Relaxed structures from a DFT study of these cases:
- solid Co(C5Me5)(cod); molecular crystal, 4 formula units per primitive cell
- gaseous Co(C5Me5)(cod); 4 formula units per primitive cell

They can include metastable forms, forms that only their symmetry keeps from distorting, and reference structures, such as a clean host or a free molecule. Many lattices were held, and may come from another functional.

The crystal (CoC18H27), relaxed in rev-vdW-DF2 with the lattice free:
{"group": "P2_1/c", "cell": {"a": 12.355, "b": 9.123, "c": 14.313, "beta": 112.26}, "sites": [["C", "4e", 0.023, 0.7065, 0.1559], ["C", "4e", 0.0724, 0.6683, 0.6136], ["C", "4e", 0.1155, 0.6868, 0.5349], ["C", "4e", 0.1192, 0.6352, 0.2474], ["C", "4e", 0.1273, 0.6688, 0.9875], ["C", "4e", 0.1725, 0.1825, 0.1678], ["C", "4e", 0.184, 0.552, 0.0683], ["C", "4e", 0.2398, 0.6631, 0.246], ["C", "4e", 0.2652, 0.0691, 0.185], ["C", "4e", 0.2708, 0.6246, 0.1628], ["C", "4e", 0.2763, 0.0758, 0.0055], ["C", "4e", 0.3125, 0.0208, 0.1115], ["C", "4e", 0.3129, 0.0229, 0.3763], ["C", "4e", 0.3282, 0.5021, 0.7787], ["C", "4e", 0.4043, 0.5806, 0.6596], ["C", "4e", 0.413, 0.5971, 0.7627], ["C", "4e", 0.4833, 0.6517, 0.6156], ["C", "4e", 0.4971, 0.1879, 0.6594], ["Co", "4e", 0.2482, 0.6584, 0.6674], ["H", "4e", 0.0195, 0.1249, 0.4038], ["H", "4e", 0.037, 0.5597, 0.6189], ["H", "4e", 0.0425, 0.6311, 0.9303], ["H", "4e", 0.0471, 0.2496, 0.3215], ["H", "4e", 0.1031, 0.5158, 0.2516], ["H", "4e", 0.1064, 0.592, 0.4854], ["H", "4e", 0.1154, 0.192, 0.0876], ["H", "4e", 0.1166, 0.6831, 0.3172], ["H", "4e", 0.1167, 0.1576, 0.2103], ["H", "4e", 0.1169, 0.0077, 0.5865], ["H", "4e", 0.1848, 0.6881, 0.9455], ["H", "4e", 0.1862, 0.1183, 0.9762], ["H", "4e", 0.2124, 0.2087, 0.6932], ["H", "4e", 0.2213, 0.0485, 0.3637], ["H", "4e", 0.2281, 0.0315, 0.5394], ["H", "4e", 0.2816, 0.5107, 0.4536], ["H", "4e", 0.3106, 0.6647, 0.3212], ["H", "4e", 0.3336, 0.1664, 0.0013], ["H", "4e", 0.3384, 0.5741, 0.9257], ["H", "4e", 0.3635, 0.6018, 0.1789], ["H", "4e", 0.3671, 0.1155, 0.4189], ["H", "4e", 0.4098, 0.1369, 0.6372], ["H", "4e", 0.4331, 0.0912, 0.8634], ["H", "4e", 0.4428, 0.6548, 0.5325], ["H", "4e", 0.4837, 0.6989, 0.9094], ["H", "4e", 0.4899, 0.2012, 0.187], ["H", "4e", 0.4947, 0.2351, 0.3567]]}

A free molecule (18 C, 1 Co and 27 H atoms), relaxed in rev-vdW-DF2:
46
pbc="F F F"
H 3.139 1.226 1.051
H 3.251 -0.546 0.998
H 3.195 0.291 2.562
H 0.905 3.095 2.56
H -0.075 3.361 1.108
H 1.646 2.942 0.951
H 1.539 -2.517 2.773
H 1.951 -2.549 1.048
H 0.378 -3.17 1.601
H -3.099 0.972 1.408
H -2.173 2.438 1.022
H -2.372 1.937 2.712
H -2.174 -1.875 2.934
H -1.8 -2.599 1.354
H -2.939 -1.244 1.457
H 0.648 1.899 -3.402
H 1.803 1.987 -2.067
H -2.735 -0.307 -2.769
H -1.169 0.021 -3.502
H 2.469 -0.069 -2.965
H 0.864 -0.491 -3.548
H -0.955 -2.336 -3.068
H -2.01 -2.236 -1.652
H -0.232 2.442 -0.915
H -2.216 1.086 -0.935
H 2.085 -1.237 -0.948
H 0.105 -2.559 -0.61
C 2.792 0.3 1.533
C 0.73 2.741 1.529
C 1.125 -2.381 1.758
C -2.213 1.56 1.686
C -2 -1.645 1.867
C 0.949 1.405 -2.455
C -1.651 -0.308 -2.566
C 1.401 -0.046 -2.694
C -1.187 -1.719 -2.175
C -0.157 1.47 -1.42
C -1.337 0.675 -1.445
C 1.17 -0.882 -1.44
C -0.008 -1.657 -1.224
C 1.3 0.207 1.535
C 0.38 1.288 1.525
C 0.533 -1.015 1.62
C -0.963 0.744 1.608
C -0.87 -0.68 1.687
Co -0.021 -0.016 -0.086

A free molecule (18 C, 1 Co and 27 H atoms), relaxed in rev-vdW-DF2:
46
pbc="F F F"
H -1.2 3.313 0.198
H -1.079 2.701 1.861
H -2.673 2.915 1.113
H -2.727 1.98 -2.36
H -1.278 1.237 -3.06
H -1.121 2.644 -1.984
H -2.7 0.239 3.017
H -0.997 0.713 3.159
H -1.441 -1.009 3.107
H -1.375 -2.506 -2.093
H -1.059 -1.053 -3.066
H -2.726 -1.494 -2.648
H -2.773 -2.889 0.91
H -1.186 -2.757 1.699
H -1.289 -3.254 0.001
H 3.217 -1.61 1.692
H 1.829 -2.618 1.266
H 2.892 2.401 0.865
H 3.543 0.783 0.638
H 2.857 -2.527 -0.839
H 3.527 -0.919 -0.592
H 3.274 1.457 -1.654
H 1.904 2.501 -1.254
H 0.747 -0.824 2.392
H 0.955 1.518 1.888
H 0.936 -1.615 -1.864
H 0.785 0.727 -2.383
C -1.632 2.599 0.915
C -1.677 1.709 -2.15
C -1.676 -0.019 2.693
C -1.691 -1.467 -2.264
C -1.723 -2.581 0.755
C 2.299 -1.639 1.07
C 2.651 1.406 0.459
C 2.625 -1.531 -0.428
C 2.347 1.511 -1.046
C 1.313 -0.567 1.489
C 1.452 0.823 1.199
C 1.443 -0.928 -1.177
C 1.341 0.461 -1.475
C -1.583 1.199 0.394
C -1.596 0.798 -0.967
C -1.585 -0.001 1.201
C -1.611 -0.652 -1.013
C -1.625 -1.15 0.329
Co 0.087 -0.025 0.006
